Relaxed structures: Im-3m Li(111) on P63/mmc Be(0001)

4 cells of Li(111) on 19 of Be(0001), with [1-10] along [7-810]; the film is strained by +0.3% and +0.3% in the plane and +0.0% along its normal. The learned potential PET-MAD placed the film on the substrate, for up to three pairs of terminations. DFT then relaxed up to 6 Å on each side of the interface, with the rest of the substrate held and the rest of the film rigid, and the same atoms of each slab alone.

The interface (Be114Li48), relaxed in r2SCAN+rVV10:
162
Lattice="-1.1307 -9.7922 0 7.9149 -5.8753 0 0 0 34.56" pbc="T T F"
Be 6.783 -14.361 6.64
Be 3.391 -12.403 6.64
Be 5.653 -12.403 6.64
Be -0.001 -10.444 6.64
Be 2.261 -10.444 6.64
Be 4.522 -10.444 6.64
Be 6.783 -10.444 6.64
Be 1.13 -8.486 6.64
Be 3.391 -8.486 6.64
Be 5.653 -8.486 6.64
Be -0.001 -6.527 6.64
Be 2.261 -6.527 6.64
Be 4.522 -6.527 6.64
Be 6.783 -6.527 6.64
Be 1.13 -4.569 6.64
Be 3.391 -4.569 6.64
Be 5.653 -4.569 6.64
Be -0.001 -2.611 6.64
Be 2.261 -2.611 6.64
Be 4.523 -13.053 8.471
Be 6.784 -13.053 8.471
Be 1.131 -11.095 8.471
Be 3.392 -11.095 8.471
Be 5.654 -11.095 8.471
Be 0 -9.136 8.471
Be 2.261 -9.136 8.471
Be 4.523 -9.136 8.471
Be 6.784 -9.136 8.471
Be 1.131 -7.178 8.471
Be 3.392 -7.178 8.471
Be 5.654 -7.178 8.471
Be 0 -5.219 8.471
Be 2.261 -5.219 8.471
Be 4.523 -5.219 8.471
Be 6.784 -5.219 8.471
Be 1.131 -3.261 8.471
Be 3.392 -3.261 8.471
Be 0 -1.302 8.471
Be 6.787 -14.36 10.256
Be 3.395 -12.402 10.256
Be 5.656 -12.402 10.256
Be 0.003 -10.443 10.256
Be 2.264 -10.443 10.256
Be 4.526 -10.443 10.256
Be 6.787 -10.443 10.256
Be 1.134 -8.485 10.256
Be 3.395 -8.485 10.256
Be 5.656 -8.485 10.256
Be 0.003 -6.527 10.256
Be 2.264 -6.527 10.256
Be 4.526 -6.527 10.256
Be 6.787 -6.527 10.256
Be 1.134 -4.568 10.256
Be 3.395 -4.568 10.256
Be 5.656 -4.568 10.256
Be 0.003 -2.61 10.256
Be 2.264 -2.61 10.256
Be 6.785 -13.055 12.038
Be 6.781 -9.129 12.038
Be 0.003 -5.217 12.03
Be 2.269 -5.214 12.039
Be 4.519 -13.052 12.052
Be 1.135 -11.088 12.062
Be 3.389 -11.091 12.062
Be 5.645 -11.095 12.052
Be 0.007 -9.134 12.059
Be 2.264 -9.136 12.063
Be 4.518 -9.136 12.058
Be 1.14 -7.181 12.054
Be 3.397 -7.177 12.054
Be 5.653 -7.173 12.059
Be 4.524 -5.215 12.058
Be 6.786 -5.216 12.058
Be 3.393 -3.251 12.058
Be 1.135 -3.248 12.053
Be 0.002 -1.293 12.053
Be 6.789 -14.379 13.837
Be 5.665 -12.415 13.826
Be 6.777 -10.466 13.79
Be 5.643 -8.489 13.832
Be 0.023 -6.535 13.798
Be 2.265 -6.522 13.83
Be 1.125 -4.557 13.795
Be 3.402 -4.564 13.837
Be -0.008 -2.621 13.826
Be 3.396 -12.415 13.861
Be 4.533 -10.461 13.877
Be -0.007 -10.448 13.864
Be 2.263 -10.45 13.88
Be 1.138 -8.481 13.881
Be 3.398 -8.487 13.865
Be 4.524 -6.523 13.86
Be 6.775 -6.537 13.856
Be 5.664 -4.581 13.858
Be 2.252 -2.616 13.876
Be 6.835 -13.043 15.543
Be 6.756 -9.206 15.532
Be -0.007 -5.221 15.509
Be 2.211 -5.175 15.548
Be 4.555 -13.064 15.643
Be -0.039 -1.344 15.641
Be 1.09 -11.104 15.694
Be 3.401 -11.128 15.696
Be 5.681 -11.141 15.722
Be 4.524 -9.176 15.697
Be 0.007 -9.123 15.705
Be 2.264 -9.122 15.711
Be 3.369 -7.153 15.651
Be 5.621 -7.207 15.716
Be 1.138 -7.135 15.724
Be 4.51 -5.199 15.716
Be 6.798 -5.241 15.71
Be 1.07 -3.275 15.723
Be 3.356 -3.256 15.7
Li 6.216 -13.432 17.646
Li 6.768 -8.538 17.641
Li 2.822 -5.601 17.648
Li 2.255 -10.511 17.714
Li 3.446 -13.103 17.817
Li 3.909 -8.172 17.823
Li -0.004 -5.272 17.751
Li 0.544 -0.433 17.817
Li 5.657 -5.932 18.2
Li 5.053 -10.784 18.309
Li 1.11 -7.946 18.269
Li 1.753 -2.987 18.307
Li 6.236 -13.428 20.265
Li 2.3 -10.48 20.306
Li 6.857 -8.539 20.263
Li 2.877 -5.638 20.268
Li 3.416 -13.124 20.721
Li -0.514 -10.172 20.727
Li 4.039 -8.246 20.729
Li 0.056 -5.301 20.683
Li 5.152 -10.86 21.806
Li 1.191 -7.909 21.802
Li 5.712 -5.952 21.791
Li 1.749 -3.021 21.804
Li 6.295 -13.492 23.082
Li 2.337 -10.554 23.082
Li 6.86 -8.596 23.082
Li 2.903 -5.658 23.082
Li 3.465 -13.163 23.953
Li -0.492 -10.225 23.953
Li 4.03 -8.267 23.953
Li 0.073 -5.329 23.953
Li 5.162 -10.875 25.083
Li 1.204 -7.937 25.083
Li 5.727 -5.979 25.083
Li 1.77 -3.041 25.083
Li 6.295 -13.488 26.112
Li 2.338 -10.55 26.112
Li 6.861 -8.591 26.112
Li 2.903 -5.654 26.112
Li 3.468 -13.154 26.769
Li -0.489 -10.216 26.769
Li 4.034 -8.258 26.769
Li 0.076 -5.32 26.769
Li 5.168 -10.868 28.1
Li 1.21 -7.931 28.1
Li 5.733 -5.972 28.1
Li 1.776 -3.035 28.1

The strained slab of Im-3m Li(111) alone (Li48), relaxed in r2SCAN+rVV10:
48
Lattice="-1.1307 -9.7922 0 7.9149 -5.8753 0 0 0 25.6" pbc="T T F"
Li 6.278 -13.401 7.216
Li 2.313 -10.5 7.225
Li 6.868 -8.547 7.222
Li 2.86 -5.568 7.222
Li 4.023 -8.198 8.431
Li 3.457 -13.104 8.459
Li -0.514 -10.149 8.45
Li 0.053 -5.275 8.48
Li 5.139 -10.812 9.146
Li 1.2 -7.882 9.143
Li 5.711 -5.921 9.14
Li 1.754 -2.979 9.142
Li 6.281 -13.427 10.255
Li 2.316 -10.492 10.255
Li 6.841 -8.53 10.254
Li 2.886 -5.593 10.257
Li 3.454 -13.105 11.328
Li -0.506 -10.174 11.327
Li 4.014 -8.216 11.319
Li 0.06 -5.268 11.338
Li 5.149 -10.825 12.238
Li 1.188 -7.884 12.234
Li 5.71 -5.928 12.233
Li 1.759 -2.992 12.237
Li 6.28 -13.44 13.326
Li 2.322 -10.502 13.326
Li 6.845 -8.544 13.326
Li 2.888 -5.606 13.326
Li 3.45 -13.111 14.197
Li -0.507 -10.173 14.197
Li 4.015 -8.214 14.197
Li 0.058 -5.277 14.197
Li 5.147 -10.823 15.328
Li 1.189 -7.885 15.328
Li 5.712 -5.927 15.328
Li 1.755 -2.989 15.328
Li 6.28 -13.435 16.357
Li 2.323 -10.498 16.357
Li 6.845 -8.539 16.357
Li 2.888 -5.602 16.357
Li 3.453 -13.102 17.014
Li -0.504 -10.164 17.014
Li 4.018 -8.206 17.014
Li 0.061 -5.268 17.014
Li 5.153 -10.816 18.344
Li 1.195 -7.879 18.344
Li 5.718 -5.92 18.344
Li 1.76 -2.983 18.344
